Relaxed crystal structures

Mo2PdCu (I4/mmm), relaxed in r2SCAN:
{"group": "I4/mmm", "cell": {"a": 3.684, "c": 8.426}, "sites": [["Mo", "4d", 0, 0.5, 0.25], ["Pd", "2a", 0, 0, 0], ["Cu", "2b", 0, 0, 0.5]]}

Mo2PdCu (P4/nmm), relaxed in r2SCAN:
{"group": "P4/nmm", "origin": 2, "cell": {"a": 3.142, "c": 11.817}, "sites": [["Mo", "2c", 0.25, 0.25, 0.0688], ["Mo", "2c", 0.25, 0.25, 0.807], ["Pd", "2c", 0.25, 0.25, 0.3292], ["Cu", "2c", 0.25, 0.25, 0.5508]]}

Mo2PdCu (Pmma), relaxed in r2SCAN:
{"group": "Pmma", "cell": {"a": 4.266, "b": 3.171, "c": 17.153}, "sites": [["Mo", "2e", 0.25, 0, 0.0661], ["Mo", "2f", 0.25, 0.5, 0.9339], ["Mo", "2e", 0.25, 0, 0.8024], ["Mo", "2f", 0.25, 0.5, 0.1962], ["Pd", "2e", 0.25, 0, 0.3226], ["Cu", "2f", 0.25, 0.5, 0.6792], ["Pd", "2e", 0.25, 0, 0.5602], ["Cu", "2f", 0.25, 0.5, 0.4422]]}

Mo2PdCu (Pmm2), relaxed in r2SCAN:
{"group": "Pmm2", "cell": {"a": 4.408, "b": 2.663, "c": 4.891}, "sites": [["Mo", "1a", 0, 0, 0.335], ["Mo", "1c", 0.5, 0, 0.6366], ["Pd", "1b", 0, 0.5, 0.8487], ["Cu", "1d", 0.5, 0.5, 0.1407]]}

Mo2PdCu (P4/nmm), relaxed in r2SCAN:
{"group": "P4/nmm", "origin": 2, "cell": {"a": 3.128, "c": 118.725}, "sites": [["Mo", "2c", 0.25, 0.25, 0.0066], ["Mo", "2c", 0.25, 0.25, 0.98], ["Mo", "2c", 0.25, 0.25, 0.0333], ["Mo", "2c", 0.25, 0.25, 0.9533], ["Mo", "2c", 0.25, 0.25, 0.06], ["Mo", "2c", 0.25, 0.25, 0.9266], ["Mo", "2c", 0.25, 0.25, 0.0867], ["Mo", "2c", 0.25, 0.25, 0.8999], ["Mo", "2c", 0.25, 0.25, 0.1134], ["Mo", "2c", 0.25, 0.25, 0.8733], ["Mo", "2c", 0.25, 0.25, 0.14], ["Mo", "2c", 0.25, 0.25, 0.8466], ["Mo", "2c", 0.25, 0.25, 0.1667], ["Mo", "2c", 0.25, 0.25, 0.82], ["Mo", "2c", 0.25, 0.25, 0.1934], ["Mo", "2c", 0.25, 0.25, 0.7933], ["Mo", "2c", 0.25, 0.25, 0.2201], ["Mo", "2c", 0.25, 0.25, 0.7666], ["Mo", "2c", 0.25, 0.25, 0.2467], ["Mo", "2c", 0.25, 0.25, 0.7407], ["Pd", "2c", 0.25, 0.25, 0.2727], ["Pd", "2c", 0.25, 0.25, 0.2961], ["Pd", "2c", 0.25, 0.25, 0.3195], ["Pd", "2c", 0.25, 0.25, 0.343], ["Pd", "2c", 0.25, 0.25, 0.3664], ["Pd", "2c", 0.25, 0.25, 0.3897], ["Pd", "2c", 0.25, 0.25, 0.4131], ["Pd", "2c", 0.25, 0.25, 0.4365], ["Pd", "2c", 0.25, 0.25, 0.4599], ["Pd", "2c", 0.25, 0.25, 0.4833], ["Cu", "2c", 0.25, 0.25, 0.7153], ["Cu", "2c", 0.25, 0.25, 0.692], ["Cu", "2c", 0.25, 0.25, 0.6687], ["Cu", "2c", 0.25, 0.25, 0.6454], ["Cu", "2c", 0.25, 0.25, 0.622], ["Cu", "2c", 0.25, 0.25, 0.5986], ["Cu", "2c", 0.25, 0.25, 0.5752], ["Cu", "2c", 0.25, 0.25, 0.5519], ["Cu", "2c", 0.25, 0.25, 0.5285], ["Cu", "2c", 0.25, 0.25, 0.5053]]}

Mo2PdCu (P4mm), relaxed in r2SCAN:
{"group": "P4mm", "cell": {"a": 3.128, "c": 118.668}, "sites": [["Mo", "1a", 0, 0, 0.0007], ["Mo", "1b", 0.5, 0.5, 0.0131], ["Mo", "1a", 0, 0, 0.0266], ["Mo", "1b", 0.5, 0.5, 0.0399], ["Mo", "1a", 0, 0, 0.0533], ["Mo", "1b", 0.5, 0.5, 0.0666], ["Mo", "1a", 0, 0, 0.08], ["Mo", "1b", 0.5, 0.5, 0.0933], ["Mo", "1a", 0, 0, 0.1066], ["Mo", "1b", 0.5, 0.5, 0.12], ["Mo", "1a", 0, 0, 0.1333], ["Mo", "1b", 0.5, 0.5, 0.1466], ["Mo", "1a", 0, 0, 0.16], ["Mo", "1b", 0.5, 0.5, 0.1733], ["Mo", "1a", 0, 0, 0.1866], ["Mo", "1b", 0.5, 0.5, 0.2], ["Mo", "1a", 0, 0, 0.2133], ["Mo", "1b", 0.5, 0.5, 0.2267], ["Mo", "1a", 0, 0, 0.24], ["Mo", "1b", 0.5, 0.5, 0.2534], ["Mo", "1a", 0, 0, 0.2667], ["Mo", "1b", 0.5, 0.5, 0.2801], ["Mo", "1a", 0, 0, 0.2934], ["Mo", "1b", 0.5, 0.5, 0.3068], ["Mo", "1a", 0, 0, 0.3201], ["Mo", "1b", 0.5, 0.5, 0.3335], ["Mo", "1a", 0, 0, 0.3468], ["Mo", "1b", 0.5, 0.5, 0.3602], ["Mo", "1a", 0, 0, 0.3735], ["Mo", "1b", 0.5, 0.5, 0.3868], ["Mo", "1a", 0, 0, 0.4001], ["Mo", "1b", 0.5, 0.5, 0.4135], ["Mo", "1a", 0, 0, 0.4268], ["Mo", "1b", 0.5, 0.5, 0.4402], ["Mo", "1a", 0, 0, 0.4535], ["Mo", "1b", 0.5, 0.5, 0.4668], ["Mo", "1a", 0, 0, 0.4802], ["Mo", "1b", 0.5, 0.5, 0.4935], ["Mo", "1a", 0, 0, 0.5069], ["Mo", "1b", 0.5, 0.5, 0.5194], ["Pd", "1a", 0, 0, 0.5329], ["Cu", "1b", 0.5, 0.5, 0.5449], ["Pd", "1a", 0, 0, 0.5562], ["Cu", "1b", 0.5, 0.5, 0.5681], ["Pd", "1a", 0, 0, 0.5797], ["Cu", "1b", 0.5, 0.5, 0.5915], ["Pd", "1a", 0, 0, 0.6031], ["Cu", "1b", 0.5, 0.5, 0.6149], ["Pd", "1a", 0, 0, 0.6266], ["Cu", "1b", 0.5, 0.5, 0.6383], ["Pd", "1a", 0, 0, 0.6499], ["Cu", "1b", 0.5, 0.5, 0.6616], ["Pd", "1a", 0, 0, 0.6733], ["Cu", "1b", 0.5, 0.5, 0.685], ["Pd", "1a", 0, 0, 0.6966], ["Cu", "1b", 0.5, 0.5, 0.7083], ["Pd", "1a", 0, 0, 0.72], ["Cu", "1b", 0.5, 0.5, 0.7317], ["Pd", "1a", 0, 0, 0.7433], ["Cu", "1b", 0.5, 0.5, 0.755], ["Pd", "1a", 0, 0, 0.7667], ["Cu", "1b", 0.5, 0.5, 0.7784], ["Pd", "1a", 0, 0, 0.79], ["Cu", "1b", 0.5, 0.5, 0.8017], ["Pd", "1a", 0, 0, 0.8134], ["Cu", "1b", 0.5, 0.5, 0.8251], ["Pd", "1a", 0, 0, 0.8367], ["Cu", "1b", 0.5, 0.5, 0.8484], ["Pd", "1a", 0, 0, 0.8601], ["Cu", "1b", 0.5, 0.5, 0.8718], ["Pd", "1a", 0, 0, 0.8834], ["Cu", "1b", 0.5, 0.5, 0.8951], ["Pd", "1a", 0, 0, 0.9068], ["Cu", "1b", 0.5, 0.5, 0.9185], ["Pd", "1a", 0, 0, 0.9302], ["Cu", "1b", 0.5, 0.5, 0.9419], ["Pd", "1a", 0, 0, 0.9537], ["Cu", "1b", 0.5, 0.5, 0.9654], ["Pd", "1a", 0, 0, 0.9773], ["Cu", "1b", 0.5, 0.5, 0.9886]]}

Mo2PdCu (Pmma), relaxed in r2SCAN:
{"group": "Pmma", "cell": {"a": 4.327, "b": 3.139, "c": 85.734}, "sites": [["Mo", "2e", 0.25, 0, 0.0132], ["Mo", "2f", 0.25, 0.5, 0.9868], ["Mo", "2e", 0.25, 0, 0.9604], ["Mo", "2f", 0.25, 0.5, 0.0396], ["Mo", "2e", 0.25, 0, 0.066], ["Mo", "2f", 0.25, 0.5, 0.934], ["Mo", "2e", 0.25, 0, 0.9076], ["Mo", "2f", 0.25, 0.5, 0.0925], ["Mo", "2e", 0.25, 0, 0.1188], ["Mo", "2f", 0.25, 0.5, 0.8811], ["Mo", "2e", 0.25, 0, 0.8548], ["Mo", "2f", 0.25, 0.5, 0.1453], ["Mo", "2e", 0.25, 0, 0.1717], ["Mo", "2f", 0.25, 0.5, 0.8282], ["Mo", "2e", 0.25, 0, 0.802], ["Mo", "2f", 0.25, 0.5, 0.1982], ["Mo", "2e", 0.25, 0, 0.2244], ["Mo", "2f", 0.25, 0.5, 0.7754], ["Mo", "2e", 0.25, 0, 0.7494], ["Mo", "2f", 0.25, 0.5, 0.2505], ["Pd", "2e", 0.25, 0, 0.2757], ["Cu", "2f", 0.25, 0.5, 0.7247], ["Pd", "2e", 0.25, 0, 0.7008], ["Cu", "2f", 0.25, 0.5, 0.2997], ["Pd", "2e", 0.25, 0, 0.3231], ["Cu", "2f", 0.25, 0.5, 0.677], ["Pd", "2e", 0.25, 0, 0.6534], ["Cu", "2f", 0.25, 0.5, 0.3468], ["Pd", "2e", 0.25, 0, 0.3703], ["Cu", "2f", 0.25, 0.5, 0.6297], ["Pd", "2e", 0.25, 0, 0.6061], ["Cu", "2f", 0.25, 0.5, 0.3939], ["Pd", "2e", 0.25, 0, 0.4175], ["Cu", "2f", 0.25, 0.5, 0.5825], ["Pd", "2e", 0.25, 0, 0.5589], ["Cu", "2f", 0.25, 0.5, 0.4411], ["Pd", "2e", 0.25, 0, 0.4646], ["Cu", "2f", 0.25, 0.5, 0.5354], ["Pd", "2e", 0.25, 0, 0.5118], ["Cu", "2f", 0.25, 0.5, 0.4882]]}

Mo2PdCu (P21), relaxed in r2SCAN:
{"group": "P2_1", "cell": {"a": 2.74, "b": 4.442, "c": 57.07, "beta": 90.55}, "sites": [["Mo", "2a", 0.006, -0.0001, 0.0338], ["Mo", "2a", 0.0195, 0.4999, 0.1014], ["Mo", "2a", 0.0311, 0, 0.1688], ["Mo", "2a", 0.0497, 0.5, 0.2369], ["Mo", "2a", 0.2944, 0.4999, 0.7862], ["Mo", "2a", 0.302, 0, 0.8535], ["Mo", "2a", 0.3183, 0.4999, 0.9212], ["Mo", "2a", 0.3309, -0.0001, 0.9887], ["Mo", "2a", 0.3446, 0.4999, 0.0563], ["Mo", "2a", 0.3566, 0, 0.1239], ["Mo", "2a", 0.3712, 0.5, 0.1917], ["Mo", "2a", 0.4123, -0.0001, 0.257], ["Pd", "2a", 0.0038, 0.4229, 0.5183], ["Pd", "2a", 0.0188, 0.1322, 0.5933], ["Pd", "2a", 0.0266, 0.6136, 0.6272], ["Pd", "2a", 0.032, 0.0028, 0.6718], ["Pd", "2a", 0.0521, 0.5009, 0.7022], ["Pd", "2a", 0.4634, 0.5003, 0.2831], ["Cu", "2a", 0.0113, 0.7813, 0.555], ["Cu", "2a", 0.4647, 0.004, 0.3361], ["Cu", "2a", 0.4733, 0.6053, 0.3673], ["Cu", "2a", 0.4817, 0.1352, 0.4109], ["Cu", "2a", 0.4887, 0.7741, 0.4444], ["Cu", "2a", 0.4958, 0.4237, 0.4798]]}

Mo2PdCu (P21), no spin, relaxed in r2SCAN:
{"group": "P2_1", "cell": {"a": 2.745, "b": 4.433, "c": 95.072, "beta": 89.79}, "sites": [["Mo", "2a", 0.6658, 0.5003, 0.0068], ["Mo", "2a", 0.9972, 0.0003, 0.0203], ["Mo", "2a", 0.3283, 0.5003, 0.0338], ["Mo", "2a", 0.6595, 0.0003, 0.0473], ["Mo", "2a", 0.9913, 0.5003, 0.0609], ["Mo", "2a", 0.3229, 0.0003, 0.0744], ["Mo", "2a", 0.6543, 0.5003, 0.0879], ["Mo", "2a", 0.985, 0.0002, 0.1014], ["Mo", "2a", 0.3167, 0.5002, 0.115], ["Mo", "2a", 0.6478, 0.0002, 0.1284], ["Mo", "2a", 0.9798, 0.5002, 0.142], ["Mo", "2a", 0.3101, 0.0002, 0.1555], ["Mo", "2a", 0.6414, 0.5002, 0.1691], ["Mo", "2a", 0.9721, 0.0002, 0.1825], ["Mo", "2a", 0.3072, 0.5002, 0.1961], ["Mo", "2a", 0.6336, 0.0002, 0.2095], ["Mo", "2a", 0.9671, 0.5002, 0.2233], ["Mo", "2a", 0.2952, 0.0001, 0.2365], ["Mo", "2a", 0.6329, 0.5003, 0.2504], ["Mo", "2a", 0.9896, 0, 0.2625], ["Pd", "2a", 0.0349, 0.5, 0.2781], ["Pd", "2a", 0.5149, 0.0003, 0.287], ["Pd", "2a", 0.5273, 0.5014, 0.305], ["Pd", "2a", 0.5204, 0.0882, 0.3324], ["Pd", "2a", 0.5184, 0.5916, 0.352], ["Pd", "2a", 0.5151, 0.2087, 0.3777], ["Pd", "2a", 0.5126, 0.712, 0.3982], ["Pd", "2a", 0.5095, 0.3361, 0.4232], ["Pd", "2a", 0.5069, 0.8612, 0.4444], ["Pd", "2a", 0.5014, 0.1491, 0.4891], ["Cu", "2a", 0.0217, 0.0033, 0.3101], ["Cu", "2a", 0.0219, 0.5818, 0.3283], ["Cu", "2a", 0.0178, 0.0933, 0.3553], ["Cu", "2a", 0.0155, 0.7055, 0.3749], ["Cu", "2a", 0.0123, 0.212, 0.4007], ["Cu", "2a", 0.0098, 0.8331, 0.4211], ["Cu", "2a", 0.0067, 0.3635, 0.4461], ["Cu", "2a", 0.0041, 0.0044, 0.4667], ["Cu", "2a", 0.5041, 0.5067, 0.4669], ["Cu", "2a", 0.0015, 0.6494, 0.4878]]}
